Relaxed structures from a DFT study of the asymmetric 91° grain boundary (9 -1 2)/(0 1 -5) in C11b WSi2

They can include metastable forms and reference structures, such as a clean host or a free molecule. Learned potentials proposed many of the starting structures, and made any amorphous part.

A form of the boundary (182 Si and 91 W atoms), relaxed in r2SCAN:
273
Lattice="10.1255 0 0.0024 -4.0869 11.2893 -0.0125 2.1332 -4.3595 33.0529" pbc="T T T"
W 0 0 0
Si -0.027 10.481 0.118
Si 4.003 9.649 0.223
W -2.06 8.839 0.341
Si 2.001 8.027 0.45
Si 6.037 7.188 0.574
W -0.022 6.38 0.707
Si 4.038 5.557 0.816
Si 8.076 4.724 0.943
W 2.019 3.908 1.066
Si 6.078 3.095 1.188
Si -0.004 2.263 1.311
W 4.051 1.452 1.447
Si 8.114 0.643 1.533
Si 2.032 -0.187 1.663
W 1.988 10.29 1.739
Si 6.052 9.484 1.867
Si -0.042 8.673 1.981
W 4.019 7.831 2.102
Si -2.055 7.025 2.21
Si 1.998 6.17 2.338
W 6.049 5.374 2.445
Si -0.012 4.542 2.583
Si 4.046 3.695 2.742
W 8.102 2.901 2.795
Si 2.032 2.085 2.979
Si 6.08 1.263 3.083
W 0.022 0.45 3.192
Si 4.07 -0.347 3.389
Si 3.998 10.122 3.395
W -2.055 9.288 3.493
Si 1.984 8.464 3.592
Si 6.035 7.667 3.725
W -0.023 6.844 3.829
Si 4.022 5.994 3.966
Si 8.06 5.215 4.084
W 1.993 4.347 4.244
Si 6.074 3.549 4.374
Si -0.016 2.713 4.524
Si 8.159 1.086 4.732
W 4.072 1.969 4.658
W 6.14 -0.596 4.9
Si 2.115 0.247 4.949
Si 6.05 9.926 5.044
W 3.963 8.252 5.23
Si -0.039 9.098 5.197
Si -2.049 7.444 5.294
W 6.005 5.867 5.54
Si 1.928 6.64 5.47
Si -0.097 5.035 5.662
W 8.075 3.418 5.836
Si 4.022 4.277 5.865
Si 1.951 2.535 6.111
Si 6.227 1.577 6.229
W 0.041 0.864 6.402
Si 8.138 -0.825 6.46
W -2.088 9.627 6.581
Si 5.958 8.124 6.827
Si 2.064 8.913 6.876
Si 3.931 6.432 6.971
W 1.899 4.797 7.338
Si 4.192 2.32 7.447
Si 3.9 -0.602 7.614
Si 6.714 4.608 7.641
Si -1.531 7.485 7.75
W 6.309 -0.261 8.099
W -0.766 5.106 8.125
Si 1.014 7.033 8.09
W 7.875 2.338 8.207
Si 0.298 2.757 8.332
Si 8.895 0.046 8.531
Si 1.49 0.181 8.501
Si 5.86 8.797 9.051
Si 2.716 3.267 9.165
Si 4.304 6.014 9.161
W 6.949 6.445 9.5
W -1.719 9.324 9.529
W 3.787 0.949 9.565
W 5.377 3.679 9.569
Si 0.768 9.872 9.885
Si 6.321 1.361 10
Si 7.884 4.086 9.998
Si -0.735 6.944 10.015
Si 7.404 -1.191 10.271
Si 8.974 1.751 10.419
Si 0.354 4.559 10.375
Si 1.92 7.379 10.365
W 9.953 -0.656 10.814
W 1.293 2.214 10.926
W 4.388 7.81 10.938
W 2.842 5.003 10.956
Si 2.312 -0.126 11.328
Si 3.839 2.683 11.408
Si 5.38 5.462 11.384
Si 6.897 8.286 11.357
Si 4.868 0.287 11.832
Si 7.907 5.933 11.843
Si -0.707 8.795 11.828
Si 6.385 3.123 11.866
W 7.401 0.744 12.295
W 8.909 3.584 12.334
W 0.322 6.418 12.279
W 1.803 9.217 12.267
Si 8.426 -1.598 12.717
Si -0.211 1.205 12.75
Si 1.297 4.01 12.763
Si 2.827 6.858 12.762
Si 0.827 -1.162 13.236
Si 5.361 7.311 13.249
Si 2.324 1.662 13.252
Si 3.841 4.499 13.264
W 3.344 -0.694 13.716
W 4.863 2.12 13.731
W 6.378 4.949 13.732
W -2.234 7.764 13.714
Si 5.874 -0.244 14.157
Si 7.389 2.57 14.17
Si -1.217 5.403 14.167
Si 0.284 8.234 14.157
Si 8.406 0.203 14.65
Si 2.823 8.681 14.641
Si -0.205 3.032 14.661
Si 1.314 5.857 14.653
W 0.805 0.659 15.117
W 2.32 3.491 15.125
W 3.835 6.32 15.125
W 5.344 9.139 15.112
Si 1.827 -1.696 15.575
Si 3.331 1.126 15.578
Si 4.849 3.947 15.579
Si 6.363 6.774 15.579
Si 4.363 -1.246 16.063
Si 5.87 1.576 16.067
Si 7.389 4.401 16.067
Si -1.226 7.224 16.063
W 6.883 -0.791 16.527
W 8.394 2.03 16.527
W -0.214 4.866 16.521
W 1.296 7.687 16.521
Si 9.405 -0.328 16.985
Si 0.791 2.495 16.981
Si 2.309 5.32 16.981
Si 3.816 8.142 16.985
Si 1.816 0.122 17.469
Si 3.331 2.949 17.469
Si 4.849 5.77 17.47
Si 6.352 8.592 17.473
W 2.836 -2.243 17.936
W 4.345 0.576 17.923
W 5.859 3.404 17.923
W 7.375 6.237 17.931
Si 5.357 -1.785 18.407
Si 6.866 1.039 18.395
Si 8.384 3.864 18.387
Si -0.227 6.693 18.398
Si 7.895 -1.338 18.891
Si 9.396 1.493 18.881
Si 0.791 4.326 18.878
Si 2.306 7.14 18.891
W 10.414 -0.868 19.334
W 1.801 1.946 19.316
W 3.316 4.775 19.317
W 4.836 7.59 19.332
Si 2.819 -0.415 19.799
Si 4.338 2.397 19.784
Si 5.856 5.234 19.796
Si 7.353 8.058 19.812
Si 5.352 0.038 20.286
Si 6.882 2.886 20.285
Si 8.391 5.69 20.298
Si -0.246 8.494 20.331
W -0.729 3.312 20.714
W 6.376 -2.322 20.781
W 7.858 0.478 20.769
W 0.779 6.152 20.753
Si 8.887 -1.899 21.219
Si 0.272 0.963 21.205
Si 1.795 3.773 21.182
Si 3.312 6.609 21.216
Si 4.341 4.213 21.64
Si 1.283 -1.39 21.691
Si 2.8 1.434 21.664
Si 5.868 7.022 21.72
W 3.791 -0.915 22.11
W 5.337 1.893 22.092
W 6.887 4.682 22.122
W -1.773 7.552 22.234
Si -0.795 5.145 22.629
Si 6.26 -0.483 22.683
Si 7.825 2.337 22.672
Si 0.776 8.087 22.777
Si 8.914 -0.048 23.033
Si 0.296 2.81 23.05
Si 1.858 5.535 23.048
Si 7.411 -2.976 23.163
W 9.899 -2.428 23.519
W 1.231 0.451 23.548
W 2.802 3.217 23.478
W 4.392 5.947 23.482
Si 3.875 0.882 23.887
Si 5.464 3.629 23.883
Si 2.32 -1.902 23.997
Si 6.689 6.715 24.547
Si -0.715 6.85 24.517
Si 7.881 4.139 24.716
W 0.304 4.558 24.841
W 8.946 1.79 24.923
W 1.87 7.157 24.949
Si 7.166 -0.137 24.958
Si 9.711 -0.59 25.298
Si 1.466 2.288 25.407
Si 4.279 7.498 25.434
Si 3.987 4.576 25.601
W 6.281 2.099 25.71
Si 4.248 0.464 26.077
Si 6.116 -2.017 26.172
Si 2.221 -1.228 26.221
W 10.268 -2.731 26.467
W 8.138 6.032 26.646
Si 0.041 7.721 26.588
Si 1.953 5.318 26.819
Si 6.229 4.361 26.937
Si 4.157 2.619 27.183
W 0.105 3.478 27.212
Si 8.277 1.861 27.386
W 2.175 1.029 27.508
Si 6.252 0.256 27.578
W 4.217 -1.356 27.818
Si 10.228 -0.549 27.754
Si 8.218 -2.202 27.851
Si 2.13 -3.03 28.004
Si 6.065 6.649 28.099
W 2.039 7.492 28.148
Si 0.021 5.81 28.316
W 4.107 4.927 28.39
Si 8.195 4.182 28.524
Si 2.106 3.347 28.674
W 6.186 2.549 28.804
Si 0.119 1.681 28.964
Si 4.158 0.902 29.081
W 8.202 0.052 29.219
Si 2.145 -0.771 29.322
Si 6.195 -1.568 29.456
W 10.235 -2.392 29.555
Si 4.182 -3.226 29.653
Si 4.109 7.243 29.659
W 8.158 6.446 29.856
Si 2.1 5.633 29.965
Si 6.148 4.811 30.069
Si 4.134 3.201 30.306
W 0.077 3.995 30.253
Si 8.192 2.354 30.465
W 2.131 1.522 30.602
Si 6.181 0.725 30.71
Si 10.234 -0.129 30.838
W 4.161 -0.935 30.946
Si 8.222 -1.777 31.067
Si 2.128 -2.589 31.181
W 6.192 -3.394 31.309
Si 6.148 7.083 31.385
Si 0.066 6.253 31.515
W 4.129 5.443 31.601
Si 8.183 4.633 31.737
Si 2.102 3.801 31.86
W 6.16 2.988 31.982
Si 0.104 2.172 32.105
Si 4.142 1.339 32.232
W 8.201 0.515 32.341
Si 2.142 -0.292 32.474
Si 6.179 -1.132 32.598
W 10.24 -1.944 32.707
Si 4.176 -2.753 32.825
Si 8.207 -3.585 32.93

A form of the boundary (182 Si and 91 W atoms), relaxed in r2SCAN:
273
Lattice="10.1255 0 -0.0008 -4.0869 11.2893 -0.0044 2.0511 -4.4191 33.0748" pbc="T T T"
W 0 0 0
Si -0.024 10.479 0.114
Si 4.006 9.644 0.224
W -2.057 8.837 0.337
Si 2.005 8.023 0.454
Si 6.04 7.186 0.578
W -0.02 6.378 0.709
Si 4.04 5.559 0.818
Si 8.074 4.724 0.945
W 2.018 3.91 1.061
Si 6.076 3.096 1.19
Si -0.011 2.266 1.312
Si 8.108 0.647 1.532
W 4.047 1.46 1.452
Si 2.024 -0.185 1.65
W 1.989 10.287 1.734
Si 6.055 9.483 1.865
Si -0.038 8.666 1.979
W 4.025 7.827 2.111
Si -2.047 7.021 2.213
Si 2.005 6.168 2.344
W 6.05 5.37 2.455
Si -0.007 4.538 2.59
Si 4.034 3.707 2.734
W 8.094 2.904 2.8
Si 2.025 2.098 2.977
Si 6.076 1.259 3.088
W 0.007 0.457 3.184
Si 4.073 -0.35 3.355
Si 4.004 10.124 3.39
W -2.054 9.291 3.474
Si 2.003 8.464 3.595
Si 6.048 7.664 3.727
W -0.011 6.841 3.842
Si 4.035 5.967 3.999
Si 8.07 5.205 4.089
W 1.997 4.351 4.236
Si 6.058 3.551 4.394
Si -0.017 2.715 4.54
Si 8.127 1.103 4.745
W 4.053 1.912 4.691
W 6.139 -0.604 4.888
Si 2.049 0.264 4.865
Si 6.064 9.937 5.044
Si -0.012 9.092 5.135
W 3.994 8.252 5.235
Si -2.034 7.452 5.293
Si 1.944 6.616 5.488
W 6.02 5.864 5.555
Si -0.083 5.032 5.685
W 8.073 3.417 5.842
Si 4.033 4.155 5.953
Si 1.957 2.575 6.154
Si 6.13 1.618 6.27
W 0.019 0.872 6.406
Si 8.13 -0.782 6.453
W -2.043 9.686 6.539
Si 5.982 8.179 6.857
Si 2.203 8.881 6.868
Si 3.827 0.59 6.974
Si 3.971 6.396 6.95
W 1.957 4.813 7.374
Si 6.701 4.591 7.665
Si -1.617 7.474 7.746
Si 0.046 9.605 7.788
W 6.197 -0.285 8.065
W -0.801 5.101 8.13
Si 0.976 6.998 8.13
W 7.8 2.328 8.207
Si 1.54 0.153 8.43
Si 0.268 2.749 8.361
Si 8.855 0.059 8.541
Si 2.839 3.151 9.045
Si 5.82 8.817 9.087
Si 4.235 6.044 9.167
W 6.886 6.447 9.505
W 3.755 0.882 9.59
W 5.336 3.694 9.626
W -1.74 9.272 9.574
Si 6.254 1.356 9.993
Si 7.853 4.084 10.005
Si -0.786 6.892 10.045
Si 0.733 9.907 10.031
Si 7.36 -1.2 10.273
Si 8.924 1.74 10.423
Si 0.336 4.533 10.354
Si 1.885 7.355 10.38
W 9.882 -0.657 10.855
W 1.257 2.208 10.907
W 2.802 4.972 10.93
W 4.341 7.808 10.95
Si 2.259 -0.139 11.34
Si 3.78 2.644 11.399
Si 5.331 5.454 11.397
Si 6.844 8.292 11.385
Si 4.817 0.301 11.876
Si 6.336 3.115 11.873
Si 7.856 5.916 11.858
Si -0.755 8.755 11.856
W 7.348 0.733 12.302
W 8.867 3.566 12.339
W 0.276 6.387 12.298
W 1.761 9.191 12.287
Si 8.383 -1.604 12.731
Si -0.25 1.192 12.753
Si 1.257 3.988 12.757
Si 2.782 6.823 12.766
Si 0.778 -1.176 13.245
Si 2.275 1.646 13.257
Si 3.795 4.473 13.263
Si 5.31 7.296 13.264
W 3.295 -0.718 13.736
W 4.814 2.105 13.748
W 6.329 4.934 13.746
W -2.283 7.741 13.733
Si 5.829 -0.262 14.174
Si 7.343 2.554 14.18
Si -1.263 5.383 14.181
Si 0.238 8.21 14.176
Si 8.36 0.19 14.656
Si -0.251 3.014 14.668
Si 1.269 5.834 14.663
Si 2.778 8.658 14.656
W 0.76 0.643 15.128
W 2.275 3.471 15.131
W 3.789 6.297 15.133
W 5.295 9.122 15.126
Si 1.78 -1.715 15.589
Si 3.284 1.105 15.59
Si 4.802 3.929 15.593
Si 6.317 6.756 15.593
Si 4.315 -1.266 16.077
Si 5.824 1.559 16.08
Si 7.341 4.382 16.081
Si -1.272 7.202 16.079
W 6.837 -0.808 16.538
W 8.347 2.013 16.538
W -0.26 4.844 16.536
W 1.25 7.665 16.535
Si 9.36 -0.345 16.995
Si 0.746 2.474 16.992
Si 2.263 5.297 16.993
Si 3.772 8.122 16.996
Si 1.77 0.101 17.48
Si 3.285 2.927 17.48
Si 4.804 5.751 17.483
Si 6.307 8.572 17.484
W 2.792 -2.265 17.947
W 4.298 0.559 17.94
W 5.813 3.386 17.942
W 7.327 6.214 17.945
Si 5.309 -1.802 18.417
Si 6.818 1.023 18.41
Si 8.339 3.843 18.405
Si -0.273 6.667 18.417
Si 7.849 -1.354 18.897
Si 9.351 1.473 18.892
Si 0.744 4.302 18.894
Si 2.258 7.119 18.899
W 10.37 -0.885 19.34
W 1.758 1.922 19.327
W 3.273 4.751 19.325
W 4.792 7.575 19.337
Si 2.777 -0.44 19.809
Si 4.292 2.383 19.81
Si 5.812 5.211 19.816
Si 7.309 8.033 19.828
Si 5.305 0.033 20.307
Si 6.831 2.868 20.317
Si 8.337 5.664 20.32
Si -0.296 8.461 20.342
W -0.78 3.29 20.734
W 6.326 -2.335 20.786
W 7.812 0.469 20.775
W 0.74 6.123 20.771
Si 8.843 -1.899 21.217
Si 0.232 0.94 21.215
Si 1.751 3.742 21.2
Si 3.27 6.555 21.197
Si 1.243 -1.435 21.688
Si 2.756 1.402 21.676
Si 4.307 4.212 21.674
Si 5.828 6.996 21.733
W 3.746 -0.952 22.123
W 5.285 1.885 22.143
W 6.83 4.648 22.166
W -1.795 7.513 22.218
Si 6.202 -0.498 22.693
Si 7.752 2.323 22.719
Si -0.836 5.116 22.65
Si 0.728 8.056 22.8
Si 7.354 -3.05 23.042
Si 8.873 -0.035 23.028
Si 0.235 2.772 23.069
Si 1.833 5.5 23.08
W 2.751 3.162 23.447
W 9.828 -2.416 23.499
W 4.333 5.974 23.484
W 1.201 0.409 23.568
Si 3.852 0.813 23.906
Si 2.267 -1.96 23.986
Si 5.248 3.705 24.028
Si -0.767 6.798 24.533
Si 6.547 6.703 24.643
Si 7.819 4.108 24.712
Si 7.111 -0.141 24.943
W 8.889 1.756 24.943
W 0.287 4.528 24.866
W 1.89 7.142 25.008
Si 8.041 -2.749 25.285
Si 9.704 -0.618 25.327
Si 1.386 2.266 25.408
W 6.13 2.044 25.699
Si 4.117 0.46 26.123
Si 4.26 6.267 26.099
Si 5.884 -2.025 26.205
Si 2.105 -1.323 26.216
W 10.13 -2.83 26.534
Si -0.043 7.638 26.62
W 8.069 5.985 26.667
Si 1.957 5.239 26.803
Si 6.13 4.282 26.919
Si 4.055 2.702 27.121
W 0.015 3.439 27.232
Si 8.17 1.825 27.388
W 2.068 0.992 27.518
Si 6.143 0.241 27.585
W 4.093 -1.395 27.838
Si 10.121 -0.595 27.78
Si 8.099 -2.236 27.938
Si 2.023 -3.08 28.029
Si 6.038 6.592 28.208
W 1.948 7.461 28.185
Si -0.04 5.753 28.328
W 4.035 4.945 28.382
Si 8.104 4.141 28.533
Si 2.029 3.305 28.679
W 6.09 2.505 28.837
Si 0.018 1.651 28.984
Si 4.052 0.889 29.074
W 8.099 0.015 29.232
Si 2.039 -0.807 29.346
Si 6.085 -1.607 29.478
W 10.141 -2.435 29.599
Si 4.084 -3.267 29.683
Si 4.014 7.207 29.718
W 8.08 6.399 29.889
Si 2.011 5.597 29.985
Si 6.063 4.758 30.096
Si 4.053 3.149 30.339
W -0.007 3.953 30.273
Si 8.095 2.319 30.483
W 2.037 1.486 30.618
Si 6.083 0.689 30.729
Si 10.134 -0.165 30.86
W 4.062 -0.971 30.962
Si 8.125 -1.81 31.095
Si 2.032 -2.627 31.208
W 6.098 -3.43 31.339
Si 6.063 7.041 31.423
Si -0.021 6.21 31.541
W 4.041 5.397 31.622
Si 8.098 4.591 31.761
Si 2.011 3.76 31.883
W 6.069 2.946 32.012
Si 0.013 2.133 32.128
Si 4.048 1.297 32.255
W 8.107 0.479 32.364
Si 2.047 -0.33 32.495
Si 6.082 -1.167 32.62
W 10.144 -1.981 32.736
Si 4.081 -2.787 32.849
Si 8.112 -3.623 32.959

A form of the boundary (182 Si and 91 W atoms), relaxed in r2SCAN:
273
Lattice="10.1255 0 -0.0008 -4.0869 11.2893 -0.0094 2.1342 -4.3745 33.0364" pbc="T T T"
W 0 0 0
Si -0.026 10.481 0.115
Si 4.006 9.647 0.224
W -2.059 8.84 0.342
Si 2.004 8.027 0.452
Si 6.038 7.189 0.577
W -0.022 6.381 0.707
Si 4.04 5.558 0.817
Si 8.074 4.724 0.943
W 2.018 3.909 1.065
Si 6.079 3.094 1.187
Si -0.007 2.262 1.311
Si 8.111 0.646 1.533
W 4.049 1.455 1.456
Si 2.028 -0.189 1.659
W 1.992 10.29 1.744
Si 6.054 9.485 1.87
Si -0.04 8.667 1.982
W 4.022 7.835 2.104
Si -2.051 7.027 2.216
Si 1.998 6.175 2.337
W 6.05 5.368 2.45
Si -0.014 4.545 2.579
Si 4.04 3.701 2.729
W 8.096 2.899 2.798
Si 2.033 2.092 2.973
Si 6.073 1.258 3.087
W 0.018 0.451 3.194
Si 4.075 -0.363 3.358
Si 4.001 10.118 3.397
W -2.051 9.293 3.494
Si 1.991 8.468 3.602
Si 6.041 7.668 3.728
W -0.017 6.843 3.831
Si 4.023 6.004 3.959
Si 8.065 5.222 4.09
W 2.003 4.347 4.229
Si 6.077 3.551 4.375
Si -0.019 2.72 4.518
Si 8.16 1.088 4.735
W 4.077 1.922 4.731
W 6.094 -0.594 4.943
Si 2.075 0.256 4.906
Si 6.066 9.919 5.06
W 3.972 8.26 5.231
Si -0.023 9.06 5.212
Si -2.051 7.453 5.317
W 6.003 5.868 5.529
Si 1.932 6.643 5.479
Si -0.087 5.041 5.67
W 8.087 3.427 5.831
Si 4.014 4.29 5.836
Si 1.918 2.563 6.093
Si 6.268 1.615 6.242
W 0.046 0.864 6.389
Si 8.145 -0.822 6.463
W -2.055 9.666 6.577
Si 4.081 -0.034 6.839
Si 5.993 8.119 6.835
Si 2.113 8.889 6.922
Si 3.941 6.436 6.972
W 1.922 4.79 7.326
Si 4.207 2.455 7.473
Si 6.738 4.622 7.641
Si -1.439 7.55 7.756
W 6.338 -0.247 8.08
W -0.768 5.121 8.127
Si 1.031 7.017 8.103
W 7.878 2.336 8.205
Si 0.298 2.765 8.335
Si 1.61 0.139 8.377
Si 8.918 0.045 8.532
Si 5.836 8.8 9.055
Si 2.68 3.251 9.174
Si 4.311 6.011 9.158
W 3.787 0.938 9.505
W 6.949 6.446 9.487
W -1.759 9.307 9.538
W 5.384 3.676 9.557
Si 0.743 9.877 9.81
Si 6.314 1.347 9.987
Si 7.884 4.085 9.993
Si -0.744 6.947 10.023
Si 7.385 -1.177 10.275
Si 8.978 1.742 10.414
Si 0.344 4.561 10.379
Si 1.909 7.385 10.37
W 9.928 -0.662 10.831
W 1.286 2.215 10.935
W 2.842 4.996 10.944
W 4.382 7.803 10.931
Si 2.305 -0.126 11.29
Si 3.84 2.65 11.375
Si 5.382 5.461 11.376
Si 6.89 8.287 11.352
Si 4.856 0.271 11.802
Si 7.9 5.93 11.838
Si -0.708 8.804 11.814
Si 6.38 3.115 11.855
W 1.795 9.214 12.25
W 7.394 0.743 12.291
W 8.904 3.582 12.328
W 0.318 6.413 12.275
Si 8.421 -1.6 12.711
Si -0.217 1.199 12.752
Si 1.294 4.007 12.76
Si 2.822 6.852 12.756
Si 0.824 -1.163 13.229
Si 2.321 1.656 13.241
Si 3.838 4.487 13.248
Si 5.354 7.306 13.242
W 3.338 -0.695 13.707
W 4.857 2.114 13.717
W 6.373 4.944 13.724
W -2.239 7.759 13.705
Si 5.867 -0.246 14.144
Si 0.278 8.233 14.149
Si 7.382 2.564 14.162
Si -1.223 5.399 14.162
Si 8.4 0.198 14.642
Si 1.31 5.854 14.647
Si 2.817 8.676 14.632
Si -0.209 3.027 14.654
W 0.8 0.655 15.112
W 2.316 3.488 15.118
W 3.83 6.314 15.116
W 5.337 9.133 15.107
Si 1.823 -1.7 15.566
Si 3.327 1.122 15.569
Si 4.844 3.94 15.569
Si 6.358 6.77 15.571
Si 4.358 -1.25 16.053
Si 5.864 1.571 16.057
Si 7.383 4.397 16.059
Si -1.231 7.221 16.055
W 6.878 -0.797 16.52
W 8.388 2.026 16.519
W -0.218 4.86 16.514
W 1.292 7.683 16.513
Si 9.401 -0.334 16.978
Si 0.787 2.49 16.974
Si 2.306 5.315 16.976
Si 3.812 8.136 16.98
Si 1.812 0.117 17.462
Si 3.326 2.946 17.463
Si 4.844 5.764 17.464
Si 6.347 8.586 17.467
W 2.833 -2.247 17.926
W 4.34 0.572 17.916
W 5.854 3.399 17.915
W 7.37 6.231 17.921
Si 5.353 -1.79 18.401
Si 6.861 1.032 18.386
Si 8.379 3.86 18.379
Si -0.229 6.688 18.391
Si 7.892 -1.347 18.884
Si 9.393 1.487 18.871
Si 0.788 4.322 18.871
Si 2.303 7.133 18.888
W 10.409 -0.873 19.327
W 1.797 1.943 19.309
W 3.313 4.772 19.316
W 4.832 7.582 19.326
Si 2.816 -0.42 19.791
Si 4.332 2.399 19.785
Si 5.849 5.23 19.792
Si 7.346 8.05 19.804
Si 5.348 0.034 20.277
Si 6.876 2.88 20.273
Si 8.387 5.688 20.281
Si -0.251 8.487 20.322
W -0.734 3.304 20.705
W 0.776 6.143 20.742
W 6.375 -2.328 20.783
W 7.852 0.473 20.758
Si 8.878 -1.918 21.218
Si 0.27 0.956 21.195
Si 1.79 3.772 21.178
Si 3.314 6.616 21.231
Si 1.28 -1.401 21.681
Si 2.788 1.425 21.657
Si 4.33 4.237 21.657
Si 5.865 7.013 21.743
W 3.788 -0.917 22.101
W 5.328 1.89 22.089
W 6.884 4.671 22.098
W -1.758 7.548 22.202
Si -0.808 5.144 22.619
Si 6.261 -0.498 22.663
Si 7.826 2.326 22.654
Si 0.785 8.063 22.758
Si 8.914 -0.061 23.01
Si 0.286 2.802 23.04
Si 1.856 5.539 23.046
Si 7.427 -2.99 23.222
W 9.929 -2.421 23.495
W 1.221 0.441 23.546
W 2.786 3.21 23.476
W 4.383 5.949 23.527
Si 3.859 0.875 23.875
Si 5.49 3.635 23.859
Si 2.334 -1.913 23.978
Si -0.748 6.841 24.501
Si 7.872 4.122 24.698
Si 6.56 6.747 24.656
W 0.292 4.551 24.828
Si 7.139 -0.13 24.93
W 8.938 1.765 24.906
W 1.832 7.133 24.953
Si 9.61 -0.664 25.277
Si 1.432 2.264 25.392
Si 3.964 4.432 25.56
W 6.248 2.096 25.707
Si 6.057 -2.002 26.111
Si 4.229 0.451 26.061
Si 2.177 -1.232 26.197
Si 4.089 6.921 26.194
W 10.225 -2.779 26.456
W 8.124 6.022 26.644
Si 0.025 7.708 26.57
Si 1.902 5.271 26.791
Si 6.252 4.323 26.94
Si 4.156 2.596 27.196
W 0.083 3.46 27.202
Si 8.257 1.845 27.363
W 2.167 1.018 27.504
Si 6.238 0.243 27.554
Si 10.221 -0.567 27.716
Si 8.193 -2.174 27.821
W 4.198 -1.373 27.802
Si 2.104 -3.033 27.973
Si 6.095 6.631 28.127
W 2.076 7.481 28.09
W 4.093 4.965 28.302
Si 0.01 5.798 28.298
Si 8.189 4.167 28.515
Si 2.093 3.335 28.658
W 6.167 2.54 28.804
Si 0.105 1.664 28.943
Si 4.147 0.883 29.074
W 8.187 0.043 29.202
Si 2.129 -0.782 29.305
Si 6.179 -1.582 29.43
W 10.221 -2.407 29.538
Si 4.169 -3.231 29.635
Si 4.095 7.249 29.675
W 8.152 6.436 29.839
Si 2.097 5.629 29.946
Si 6.137 4.795 30.059
W 0.074 3.988 30.234
Si 4.13 3.186 30.304
Si 8.184 2.342 30.454
W 2.12 1.519 30.583
Si 6.172 0.711 30.696
Si 10.221 -0.14 30.817
W 4.148 -0.948 30.929
Si 8.21 -1.781 31.051
Si 2.116 -2.599 31.163
W 6.179 -3.403 31.289
Si 6.142 7.076 31.374
Si 0.059 6.241 31.5
W 4.121 5.431 31.577
Si 8.177 4.624 31.722
Si 2.091 3.793 31.845
W 6.152 2.977 31.968
Si 0.096 2.163 32.09
Si 4.13 1.328 32.216
W 8.192 0.505 32.326
Si 2.132 -0.302 32.456
Si 6.166 -1.14 32.581
W 10.229 -1.954 32.691
Si 4.164 -2.761 32.809
Si 8.196 -3.594 32.917
